Relaxed structures: amorphous Sr42Ta38Y13Al7 oxide

A learned potential made each cell by melting and quenching, and DFT then relaxed it at 0 K.

A cell of the glass, with its volume free (Al3O63Sr16Ta14Y5), relaxed in r2SCAN+rVV10:
101
Lattice="11.5687 0 0 0 11.5687 0 0 0 11.5687" pbc="T T T"
O 4.254 11.5 -0.001
O 3.968 4.076 0.424
O 10.626 6.241 0.431
O 8.728 10.776 0.639
Sr 5.696 5.92 0.682
O 10.924 2.89 0.774
Y 9.074 1.537 0.945
O 1.922 7.282 0.855
O 5.494 8.68 1.073
Sr 8.95 8.224 1.252
Sr 6.168 11.165 1.349
O 7.031 2.049 1.38
Y 2.601 11.32 1.368
O 1.606 3.787 1.693
O 11.385 8.615 1.712
O 0.712 0.7 1.756
Al 0.581 2.379 1.961
Ta 3.502 3.55 2.18
O 3.453 1.728 2.302
Sr 10.502 4.953 2.528
O 4.192 6.722 2.561
O 5.452 3.954 2.734
O 6.955 7.216 2.659
Ta 5.226 8.243 2.906
O 9.397 0.976 3.012
Y 1.832 7.712 3.028
O 2.05 10.028 3.053
O 4.742 10.19 3.087
Ta 6.812 2.699 3.162
Sr 11.144 10.488 3.172
O 8.523 3.594 3.368
O 9.621 6.945 3.492
O 8.458 9.412 3.479
O 0.016 2.758 3.64
O 6.343 1.048 3.858
O 3.083 4.398 3.855
O 0.688 6.027 4.066
Al 3.366 10.058 4.225
Al 10.261 1.773 4.291
Ta 7.97 7.765 4.323
O 3.562 8.295 4.422
O 0.303 8.577 4.65
O 6.173 8.291 4.782
Sr 5.064 5.446 4.863
Y 1.306 4.059 5.007
O 7.551 5.891 5.031
Sr 8.028 11.243 4.959
Ta 10.863 7.1 5.094
O 6.619 3.338 5.188
O 10.628 0.301 5.325
O 10.211 5.053 5.375
Ta 8.356 4.216 5.464
O 9.53 2.519 5.691
O 3.424 10.924 5.697
O 9.211 8.031 5.834
Sr 4.87 1.26 6.118
O 3.092 3.088 6.223
O 6.427 10.798 6.63
Sr 4.846 8.929 6.819
O 11.411 6.885 6.922
O 0.725 1.725 7.007
Ta 10.381 0.978 7.163
O 1.043 4.424 7.183
O 8.375 4.363 7.3
O 4.672 6.152 7.26
O 8.538 0.648 7.42
Sr 1.871 10.924 7.553
Y 10.528 4.907 7.704
Ta 2.136 2.784 7.802
Sr 2.019 6.893 7.927
O 2.913 8.962 8.201
O 10.914 11.065 8.159
O 3.167 1.302 8.28
Sr 10.2 8.462 8.309
O 5.9 1.243 8.449
Ta 6.861 11.161 8.439
O 10.295 2.532 8.505
Sr 7.749 2.708 8.911
Ta 4.67 5.305 8.931
O 3.137 4.202 8.965
O 8.426 9.931 8.993
O 9.416 6.306 9.078
O 5.686 9.898 9.06
O 6.023 4.269 9.593
O 1.287 2.471 9.894
O 11.258 4.605 9.918
O 0.787 7.382 9.922
O 7.786 0.504 10.183
O 4.211 6.563 10.192
Sr 4.415 1.943 10.321
Ta 11.08 2.733 10.304
Ta 9.343 10.849 10.412
Sr 3.961 9.139 10.482
O 10.396 0.877 10.688
O 10.422 9.248 10.729
O 9.048 3.586 10.832
Ta 9.419 5.51 10.763
Sr 1.84 5.25 11.146
O 1.72 9.895 11.379
O 7.939 6.286 11.539
Ta 0.621 8.406 11.534

A cell of the glass, with its volume free (Al2O64Sr16Ta15Y5), relaxed in r2SCAN+rVV10:
102
Lattice="11.61 0 0 0 11.61 0 0 0 11.61" pbc="T T T"
O 4.603 0.1 0.113
Sr 5.592 4.803 0.072
O 0.242 0.069 0.4
Sr 9.534 10.925 0.368
Sr 2.183 10.173 0.543
O 8.553 5.35 0.585
Y 7.768 7.691 0.639
O 7.237 9.88 0.818
Ta 1.783 4.339 1.096
Ta 5.488 10.55 1.25
O 3.662 4.059 1.311
O 1.802 6.203 1.519
O 4.293 9.182 1.546
O 9.97 1.634 1.607
Al 0.081 1.177 1.7
O 1.394 2.408 1.754
O 6.165 6.543 1.757
Y 9.235 3.644 2.067
O 11.484 4.407 2.054
Sr 11.066 6.808 2.169
O 2.816 11.473 2.532
Sr 4.029 1.95 2.609
O 5.702 0.059 2.684
Sr 3.753 7.273 2.805
O 8.372 7.796 2.753
O 7.441 2.838 2.96
O 9.568 10.334 2.971
Sr 7.947 0.54 3.202
O 8.56 5.327 3.341
O 0.776 9.741 3.283
O 0.18 0.765 3.46
Ta 6.978 6.568 3.492
Y 0.593 3.036 3.89
O 2.628 3.73 4.037
O 5.513 5.443 4.126
Ta 2.297 10.777 4.135
Ta 10.918 10.708 4.182
O 6.176 8.021 4.349
O 10.129 3.497 4.456
O 3.191 9.217 4.491
O 5.143 2.989 4.591
Al 6.912 3.072 4.595
O 10.984 6.253 4.633
Y 8.444 8.839 4.795
O 7.082 10.52 4.892
Ta 3.967 4.67 4.979
O 3.058 6.31 5.004
Ta 9.473 5.232 5.087
O 3.092 0.579 5.281
O 10.601 9.167 5.344
O 8.161 6.725 5.409
O 9.68 0.093 5.473
O 7.192 1.523 5.511
O 0.849 10.954 5.646
O 7.763 4.119 5.699
O 0.908 2.25 5.919
Sr 1.158 7.605 5.968
Sr 4.901 9.253 6.149
Ta 7.593 11.486 6.434
Sr 4.892 1.855 6.637
Ta 1.712 0.837 6.826
Sr 10.131 2.379 6.849
O 4.328 4.362 6.797
O 9.94 4.967 6.999
O 8.452 9.779 7.002
Sr 6.731 5.644 7.224
Y 10.571 10.438 7.312
O 2.849 10.65 7.475
O 6.02 11.185 7.456
O 0.145 0.592 7.919
O 1.071 6.07 7.907
O 5.955 7.911 7.945
O 8.527 0.794 7.983
O 2.813 1.782 8.08
O 3.243 8 8.056
O 0.487 9.061 8.09
O 0.27 3.527 8.444
Ta 11.148 5.223 8.443
Sr 2.719 4.437 8.655
O 10.253 7.141 8.803
O 6.001 2.145 8.897
Ta 2.228 9.497 8.878
O 9.149 3.055 9.169
Sr 7.5 9.631 9.207
Sr 4.373 0.224 9.416
Ta 4.788 7.668 9.404
Ta 7.686 1.772 9.541
O 7.533 5.529 9.512
O 9.996 10.013 9.539
O 4.402 5.882 9.8
Ta 10.93 8.423 9.939
O 2.073 11.102 9.911
Sr 0.797 1.626 10.077
O 3.914 9.286 10.081
O 10.556 5.08 10.308
O 7.68 0.208 10.507
Ta 8.72 4.552 10.457
O 1.133 8.538 10.496
O 6.263 7.927 10.614
O 1.655 3.993 10.909
O 7.597 3.05 11.138
O 9.958 8.199 11.585

A cell of the glass, with its volume free (Al3O63Sr16Ta14Y5), relaxed in r2SCAN+rVV10:
101
Lattice="11.692 0 0 0 11.692 0 0 0 11.692" pbc="T T T"
Sr 1.147 10.378 0.104
Ta 7.418 3.583 0.211
O 2.958 0.523 0.282
O 6.755 1.824 0.269
Sr 4.773 6.696 0.309
Ta 2.284 2.221 0.438
O 0.873 7.977 0.592
O 9.782 6.927 0.752
Sr 8.931 0.591 0.878
O 5.983 4.672 1.046
O 0.458 2.088 1.124
O 3.318 3.32 1.489
Sr 10.483 4.616 1.666
O 7.818 10.266 1.842
O 6.754 7.555 1.855
O 1.024 5.593 2.009
O 8.006 3.532 2.119
O 3.318 7.533 2.203
O 0.576 11.338 2.242
Sr 5.403 2.388 2.545
Ta 1.494 7.288 2.479
Y 6.933 5.494 2.814
Ta 0.031 1.453 3.003
Ta 7.378 8.908 3.003
O 9.894 1.139 3.089
O 0.309 8.739 3.272
O 8.992 5.501 3.449
O 11.546 3.232 3.511
Sr 2.475 4.288 3.782
O 9.031 8.472 3.845
Al 0.83 10.494 3.766
O 5.211 4.433 3.876
O 3.327 1.913 4
O 6.124 9.499 4.204
O 7.171 1.842 4.345
Y 8.978 3.295 4.283
O 1.753 6.792 4.325
O 2.55 10.327 4.349
O 0.987 0.707 4.516
Al 10.655 8.759 4.494
Sr 4.055 7.951 4.627
O 6.502 6.641 4.775
O 11.083 10.408 4.87
Ta 3.182 0.373 5.003
Sr 8.89 11.603 5.051
O 5.039 0.277 5.398
Y 8.771 6.393 5.432
O 7.605 4.42 5.627
O 10.291 4.775 5.632
Ta 5.75 4.966 5.679
Al 6.181 1.643 5.773
O 1.227 4.108 5.943
O 3.935 5.812 5.893
O 10.705 7.737 5.922
O 9.754 2.122 6.098
Y 0.721 6.299 6.301
O 5.345 3.097 6.424
O 8.56 9.431 6.359
Sr 6.221 10.086 6.713
O 2.677 0.565 6.769
O 7.323 0.771 6.839
Ta 11.241 3.576 6.838
Sr 0.337 11.566 6.88
Sr 2.762 2.981 7.52
O 5.851 5.657 7.531
O 2.239 7.179 7.468
O 8.724 6.918 7.647
O 4.788 8.318 7.608
O 9.782 0.009 7.661
O 0.499 2.146 7.735
Ta 9.471 8.634 7.755
Ta 8.799 1.662 7.898
Ta 3.927 6.473 7.879
O 11.524 5.043 7.986
O 9.818 3.22 8.334
O 11.091 9.609 8.261
O 3.629 4.8 8.67
O 5.033 10.714 8.721
O 7.364 2.451 8.808
Y 5.654 3.794 8.835
O 8.564 9.646 9.116
O 4.588 1.996 9.21
Sr 9.191 5.272 9.304
Sr 2.913 0.347 9.355
Ta 4.52 9.053 9.528
Ta 10.247 10.94 9.549
O 4.082 7.12 9.748
O 0.261 0.023 9.789
O 10.265 7.595 9.808
Sr 6.326 0.581 9.904
O 9.133 0.853 9.854
Sr 11.342 2.714 10.137
O 2.934 9.72 10.202
O 2.034 2.688 10.383
O 7.015 4.709 10.379
O 5.81 8.896 10.873
O 11.421 5.201 11.002
Ta 11.205 6.99 11.293
Sr 8.214 8.636 11.384
O 10.068 10.366 11.351
O 9.264 3.406 11.485

A cell of the glass, with its volume free (Al3O62Sr15Ta14Y5), relaxed in r2SCAN+rVV10:
99
Lattice="11.481 0 0 0 11.481 0 0 0 11.481" pbc="T T T"
O 7.579 7.302 0.129
O 3.062 9.126 0.109
Sr 10.155 11.157 0.095
Ta 2.263 10.703 0.277
O 2.979 6.5 0.457
O 0.118 6.581 0.592
O 1.773 4.094 1.06
Sr 8.031 2.548 1.218
O 3.618 0.344 1.319
O 7.35 4.937 1.273
O 10.316 3.335 1.529
Ta 1.606 5.892 1.485
O 4.786 3.709 1.554
O 9.069 9.569 1.61
O 0.919 10.538 1.696
O 6.284 0.739 1.876
O 5.365 6.619 2.047
O 9.738 0.791 2.302
O 5.577 9.457 2.461
Ta 5.845 4.901 2.558
Sr 7.524 7.772 2.592
Ta 4.929 11.206 2.652
Ta 10.911 2.467 3.011
O 0.967 1.202 3.145
Sr 2.931 2.903 3.086
Ta 9.208 10.625 3.15
O 3.065 10.161 3.213
O 1.821 6.437 3.28
O 7.131 3.375 3.442
Sr 3.871 7.827 3.627
Ta 1.353 10.834 3.647
O 0.655 3.714 3.676
O 9.995 5.437 3.903
O 4.445 4.937 4.024
O 7.138 5.853 4.005
O 7.666 11.065 4.003
O 9.271 8.719 4.064
O 4.891 0.707 4.287
O 9.511 2.641 4.299
O 10.801 10.782 4.278
Ta 8.469 4.564 4.426
Y 6.961 1.539 4.796
Y 0.555 5.526 4.924
O 1.041 9.228 4.905
O 2.205 0.038 5.275
Ta 10.568 8.875 5.382
O 2.827 3.499 5.66
O 5.635 3.188 5.928
Ta 4.418 4.595 5.928
O 10.875 7.143 5.932
O 3.494 8.595 5.931
O 8.488 4.345 6.235
O 2.469 5.874 6.381
O 5.297 6.244 6.522
Sr 3.866 1.469 6.565
Ta 2.228 9.994 6.557
O 7.792 1.254 6.693
Sr 10.103 2.039 6.675
O 0.224 4.356 6.796
O 9.648 9.524 6.82
Al 2.968 7.392 7.094
O 0.76 10.838 7.428
Ta 1.945 4.165 7.631
O 1.589 8.428 7.64
O 3.507 10.764 7.726
O 1.818 2.315 7.933
O 3.967 4.245 7.9
Sr 9.747 5.629 7.976
Sr 6.948 3.094 8.143
Ta 5.762 6.818 8.331
O 6.544 8.422 8.31
O 3.836 7.231 8.6
Y 10.879 9.458 8.638
Sr 7.636 10.727 8.59
O 10.191 0.384 8.667
O 5.144 1.327 8.672
O 7.274 5.629 8.672
O 9.546 3.205 8.755
Y 0.969 0.758 9.144
Al 4.328 11.341 9.17
O 1.644 4.915 9.327
O 10.918 7.405 9.36
Al 9.64 1.74 9.664
Sr 1.782 7.514 10.017
O 9.294 9.491 10.089
O 5.496 10.55 10.158
O 2.939 0.362 10.257
O 5.522 6.32 10.282
O 9.162 5.479 10.542
O 0.808 10.316 10.456
O 8.255 1.219 10.598
O 11.184 1.784 10.613
O 6.48 3.732 10.606
Sr 3.893 4.535 10.713
Ta 7.284 5.484 10.824
Sr 11.212 4.166 10.866
Sr 5.653 1.373 11.122
Y 9.7 7.644 11.146
Sr 5.417 8.501 11.433

A cell of the glass, with its volume free (Al2O64Sr16Ta15Y5), relaxed in r2SCAN+rVV10:
102
Lattice="11.438 0 0 0 11.438 0 0 0 11.438" pbc="T T T"
O 1.666 8.711 0.001
O 11.093 2.961 0.199
O 10.144 5.413 0.474
Ta 3.115 7.573 0.544
O 7.548 0.669 0.747
O 0.167 0.182 0.825
Sr 3.49 3.509 0.976
O 4.805 6.533 1.07
O 5.979 3.656 1.192
O 6.804 9.378 1.192
O 9.533 9.858 1.184
Ta 6.375 5.458 1.287
O 8.033 6.246 1.677
Sr 1.708 10.192 2.037
O 4.018 10.704 2.004
Y 10.705 2.1 2.098
O 8.85 3.452 2.136
Ta 7.988 10.554 2.11
Ta 9.777 5.233 2.408
O 2.892 7.859 2.354
Y 7.112 2.217 2.55
O 10.733 6.829 2.817
O 11.271 4.146 2.885
Sr 5.526 8.127 2.935
O 9.089 0.701 3.039
O 6.475 0.071 3.052
O 4.631 2.01 3.068
O 3.119 4.358 3.228
O 6.024 5.681 3.198
Ta 4.546 0.042 3.624
Sr 1.461 6.063 3.572
O 8.024 9.433 3.679
O 0.159 0.903 3.998
O 0.9 9.35 4.111
O 8.644 5.496 4.208
O 2.749 0.104 4.421
Ta 4.356 3.578 4.381
O 6.381 3.369 4.463
Sr 10.038 8.321 4.529
O 4.853 9.729 4.459
Ta 9.731 0.995 4.993
O 8.844 2.63 5.043
Ta 6.906 5.416 5.005
Ta 0.962 10.853 5.133
O 5.52 0.584 5.435
O 4.861 5.137 5.462
O 6.714 7.244 5.533
Y 6.802 10.038 5.517
O 3.486 2.528 5.578
O 10.524 10.542 5.589
O 2.051 7.273 5.675
O 8.191 0.295 5.909
O 0.208 5.05 6.027
Y 6.878 2.081 6.346
O 10.822 1.558 6.465
Sr 1.398 2.974 6.506
Sr 4.367 7.274 6.577
Y 3.892 0.284 6.84
O 7.368 4.685 6.778
O 1.871 10.608 6.785
Ta 0.928 6.547 6.912
O 10.78 7.556 6.852
Sr 9.712 3.86 6.969
O 7.996 9.438 7.32
O 5.277 9.752 7.296
O 2.49 5.054 7.384
O 5.179 2.098 7.814
Sr 8.52 7.138 7.751
Sr 9.784 11.038 7.882
O 2.516 1.807 8.254
O 7.919 1.87 8.363
Al 6.639 9.662 8.433
O 1.676 7.108 8.68
O 10.55 2.901 8.975
O 4.41 6.392 8.966
Sr 6.351 4.141 9.133
Sr 2.334 9.536 9.075
Ta 2.676 5.248 9.231
O 9.592 5.494 9.236
O 4.062 11.31 9.163
O 6.735 8.143 9.314
Ta 4.023 1.774 9.426
O 0.404 10.797 9.574
O 7.024 10.944 9.572
O 0.997 4.603 9.707
O 3.876 3.849 9.822
Sr 0.868 1.683 10.09
Al 5.461 7.233 10.071
Ta 7.662 1.26 10.157
O 10.131 8.831 10.202
O 9.482 0.367 10.311
O 5.849 1.849 10.376
Ta 9.992 3.96 10.398
O 8.284 3.156 10.646
Sr 0.085 6.862 10.57
O 6.556 6.003 10.798
O 4.381 8.489 10.807
Ta 10.63 10.517 11.012
O 3.143 1.554 11.124
O 2.455 5.964 11.303
Sr 8.321 7.883 11.383
Sr 5.226 10.891 11.405

A cell of the glass, with its volume free (Al3O63Sr16Ta14Y5), relaxed in r2SCAN+rVV10:
101
Lattice="11.4847 0 0 0 11.4847 0 0 0 11.4847" pbc="T T T"
O 7.953 2.245 0.232
Ta 9.466 7.601 0.152
O 6.014 0.017 0.282
Y 6.097 6.872 0.299
Y 8.844 4.13 0.842
O 2.137 2.952 0.949
O 8.217 6.248 0.949
O 3.852 6.491 0.878
O 11.026 3.778 1.138
O 11.248 0.107 1.302
Sr 3.506 0.76 1.258
Ta 0.491 2.187 1.293
O 8.377 10.659 1.322
Sr 4.28 3.988 1.541
O 10.256 7.73 1.834
Y 7.185 0.997 1.88
O 3.357 9.865 1.98
O 5.429 8.186 2.117
Sr 0.801 9.244 2.113
Al 9.749 11.302 2.189
Ta 3.565 7.004 2.688
O 9.204 1.352 2.753
O 6.497 2.983 2.842
O 1.692 7.073 2.81
O 5.254 0.275 2.948
O 0.713 1.864 3.109
O 9.1 4.313 3.101
Sr 8.096 8.144 3.22
Ta 4.788 9.76 3.296
O 10.117 10.031 3.302
O 3.666 2.271 3.362
O 3.992 5.432 3.484
Sr 11.019 6.063 3.615
O 6.993 5.987 3.995
O 6.597 9.77 4.022
Ta 7.485 4.24 4.12
Ta 5.25 1.948 4.261
O 4.089 8.088 4.257
O 1.073 9.742 4.512
Sr 10.234 2.425 4.614
O 3.869 10.476 4.838
Sr 1.997 0.815 4.89
O 7.001 0.981 4.884
O 9.861 7.899 4.981
Ta 10.797 9.975 5.096
O 5.773 3.609 5.153
Al 7.163 10.767 5.345
O 0.061 4.611 5.545
O 11.009 0.297 5.579
O 8.372 3.866 5.723
Sr 5.157 6.025 5.67
O 8.74 10.155 5.792
O 4.491 1.324 5.893
Sr 2.518 8.707 6.145
Al 4.426 11.122 6.403
O 1.855 2.533 6.631
O 7.32 7.47 6.576
O 6.037 10.509 6.712
Ta 1.372 4.297 6.831
Ta 9.051 8.163 6.813
O 10.989 9.228 6.893
O 2.765 5.591 6.971
Sr 6.7 2.305 7.11
O 4.369 7.631 7.367
O 3.054 10.771 7.361
O 9.957 6.893 7.783
Sr 9.776 11.349 7.764
Sr 9.511 4.594 7.918
O 9.157 2.136 7.989
O 5.25 4.95 8.186
Y 6.188 8.683 8.16
O 8.422 9.273 8.334
O 0.495 4.337 8.439
Sr 2.196 1.132 8.692
Ta 3.84 6.297 8.717
O 4.796 2.017 8.784
O 0.352 10.936 8.964
Sr 0.122 8.245 9.088
O 7.138 3.421 9.242
O 7.174 0.733 9.336
O 2.259 7.102 9.426
O 5.634 10.136 9.64
Ta 8.601 2.148 9.848
Ta 5.291 3.737 9.832
O 5.085 7.298 9.824
O 3.496 4.644 9.928
Ta 5.284 0.553 10.084
O 9.611 0.447 10.276
O 9.632 3.683 10.266
O 3.496 0.024 10.413
Sr 1.099 4.921 10.733
O 10.621 6.547 10.675
Y 7.884 10.375 10.666
Sr 3.508 9.091 10.843
Ta 11.415 11.047 10.77
O 0.781 1.325 10.924
O 10.088 9.374 10.906
O 7.673 8.221 10.976
O 4.945 2.314 11.23
O 1.192 9.706 11.232
O 5.991 4.743 11.319
